Relaxed structures: Pnma LaInO3(100) on Pm-3m ScF3(110)

1 cell of LaInO3(100) on 2 of ScF3(110), with [001] along [1-10]; the film is strained by −0.4% and −2.0% in the plane and +1.2% along its normal. The learned potential PET-MAD placed the film on the substrate, for up to three pairs of terminations. DFT then relaxed up to 6 Å on each side of the interface, with the rest of the substrate held and the rest of the film rigid, and the same atoms of each slab alone.

The interface (42 F, 14 In, 14 La, 42 O and 14 Sc atoms), relaxed in r2SCAN+rVV10:
126
Lattice="0 5.7015 0 -8.0631 0 0 0 0 53.76" pbc="T T F"
F -4.032 0.717 6.657
F 0 0.717 6.657
Sc -8.058 0.013 8.345
Sc -4.026 0.013 8.345
F -6.043 5.467 8.374
F -2.011 5.467 8.374
F -4.032 4.084 9.576
F -0.001 4.084 9.576
F -8.062 1.382 9.749
F -4.03 1.382 9.749
Sc -8.06 2.854 11.136
Sc -4.029 2.854 11.136
F -6.045 2.851 11.161
F -2.013 2.851 11.161
F -4.032 1.425 12.552
F 0 1.425 12.552
F -4.032 4.276 12.552
F 0 4.276 12.552
F -6.047 0 13.978
Sc -4.032 0 13.978
F -2.016 0 13.978
Sc 0 0 13.978
F -4.032 1.425 15.403
F 0 1.425 15.403
F -4.032 4.276 15.403
F 0 4.276 15.403
F -6.047 2.851 16.828
Sc -4.032 2.851 16.828
F -2.016 2.851 16.828
Sc 0 2.851 16.828
F -4.032 1.425 18.254
F 0 1.425 18.254
F -4.032 4.276 18.254
F 0 4.276 18.254
F -6.047 0 19.679
Sc -4.032 0 19.679
F -2.016 0 19.679
Sc 0 0 19.679
F -4.032 1.425 21.105
F 0 1.425 21.105
F -4.032 4.276 21.105
F 0 4.276 21.105
Sc -8.059 2.84 22.526
Sc -4.03 2.841 22.526
F -2.013 2.772 22.51
F -6.045 3.009 22.555
F -7.907 1.331 23.823
F -4.177 1.333 23.824
F -3.843 4.17 24.049
F -0.179 4.169 24.051
Sc -3.98 5.691 25.344
Sc -0.033 5.69 25.344
F -2.007 0.452 25.4
F -6.039 5.367 25.469
F -7.523 1.619 26.532
F -4.553 1.619 26.533
O -3.786 4.843 27.122
O -0.227 4.842 27.123
O -2.006 2.31 28.05
La -6.037 0.122 28.067
In -3.966 2.998 28.16
In -0.046 2.998 28.16
O -6.037 3.498 28.446
La -2.005 0.062 28.544
O -7.608 1.278 29.409
O -4.468 1.28 29.411
O -3.567 4.116 30.007
O -0.442 4.113 30.009
La -6.037 2.885 30.842
O -2.004 0.78 30.928
In -4.009 0.143 31.215
In 0 0.141 31.213
O -6.036 5.204 31.403
La -2.006 3.074 31.506
O -7.577 1.874 32.394
O -4.497 1.877 32.391
O -3.546 4.732 33.01
O -0.455 4.726 33.01
La -6.038 0.222 33.852
O -2.009 2.334 33.913
In -8.05 2.983 34.195
In -4.018 2.982 34.196
La -1.999 0.043 34.535
O -6.029 3.632 34.478
O -7.583 1.236 35.377
O -4.489 1.231 35.378
O -3.551 4.088 36.017
O -0.46 4.081 36.017
O -1.998 0.781 36.917
La -6.029 2.892 36.862
In -8.05 0.132 37.2
In -4.019 0.131 37.201
La -2.006 3.073 37.541
O -6.041 5.182 37.483
O -7.575 1.881 38.388
O -4.489 1.873 38.387
O -3.546 4.732 39.023
O -0.455 4.726 39.023
La -6.038 0.222 39.865
O -2.009 2.334 39.926
In -8.05 2.983 40.208
In -4.018 2.982 40.209
La -1.999 0.043 40.548
O -6.029 3.632 40.491
O -7.583 1.236 41.39
O -4.489 1.231 41.391
O -3.551 4.088 42.03
O -0.46 4.081 42.03
La -6.035 2.897 42.833
O -2.005 0.748 43.019
In -8.036 0.113 43.233
In -4.039 0.113 43.231
O -6.038 5.174 43.548
La -2.006 3.105 43.597
O -7.633 1.93 44.287
O -4.439 1.928 44.29
O -3.554 4.687 45.074
O -0.461 4.684 45.07
La -6.035 0.193 46.003
O -2.006 2.575 46.082
In -7.943 2.897 46.152
In -4.132 2.897 46.155
La -2.006 0.253 46.493
O -6.038 3.645 46.567
O -7.909 1.04 47.108
O -4.168 1.043 47.115

The strained slab of Pnma LaInO3(100) alone (14 In, 14 La and 42 O atoms), relaxed in r2SCAN+rVV10:
70
Lattice="0 5.7015 0 -8.0631 0 0 0 0 33.6" pbc="T T F"
O -3.875 4.921 6.906
O -0.126 4.921 6.906
O -2 2.318 7.418
La -6.032 0.015 7.528
In -3.908 3.057 7.848
In -0.092 3.057 7.847
O -6.032 3.348 7.879
La -2.001 0.07 7.999
O -7.586 1.276 8.939
O -4.478 1.276 8.939
O -3.603 4.024 9.708
O -0.399 4.023 9.707
O -2 0.781 10.45
La -6.032 2.85 10.419
In -3.997 0.138 10.769
In -0.002 0.138 10.767
O -6.032 5.199 10.95
La -2.001 3.057 11.165
O -7.569 1.849 11.987
O -4.498 1.852 11.985
O -3.541 4.73 12.604
O -0.451 4.723 12.604
La -6.034 0.22 13.445
O -2.004 2.332 13.506
In -8.045 2.981 13.789
In -4.014 2.98 13.789
La -1.994 0.041 14.128
O -6.024 3.63 14.071
O -7.578 1.234 14.971
O -4.484 1.229 14.971
O -3.547 4.085 15.611
O -0.455 4.079 15.61
O -1.993 0.779 16.511
La -6.025 2.89 16.455
In -8.046 0.13 16.793
In -4.015 0.129 16.794
La -2.001 3.071 17.135
O -6.036 5.18 17.076
O -7.571 1.879 17.981
O -4.485 1.871 17.98
O -3.541 4.73 18.616
O -0.451 4.723 18.616
La -6.034 0.22 19.458
O -2.004 2.332 19.519
In -8.045 2.981 19.802
In -4.014 2.98 19.802
La -1.994 0.041 20.141
O -6.024 3.63 20.084
O -7.578 1.234 20.984
O -4.484 1.229 20.984
O -3.547 4.085 21.624
O -0.455 4.079 21.623
La -6.03 2.895 22.426
O -2 0.746 22.613
In -8.031 0.111 22.826
In -4.034 0.111 22.824
O -6.033 5.172 23.141
La -2.002 3.103 23.19
O -7.629 1.928 23.88
O -4.434 1.926 23.884
O -3.55 4.685 24.667
O -0.456 4.682 24.664
La -6.03 0.191 25.597
O -2.002 2.573 25.675
In -7.938 2.895 25.746
In -4.128 2.895 25.749
La -2.002 0.251 26.087
O -6.033 3.643 26.161
O -7.904 1.038 26.701
O -4.163 1.041 26.708
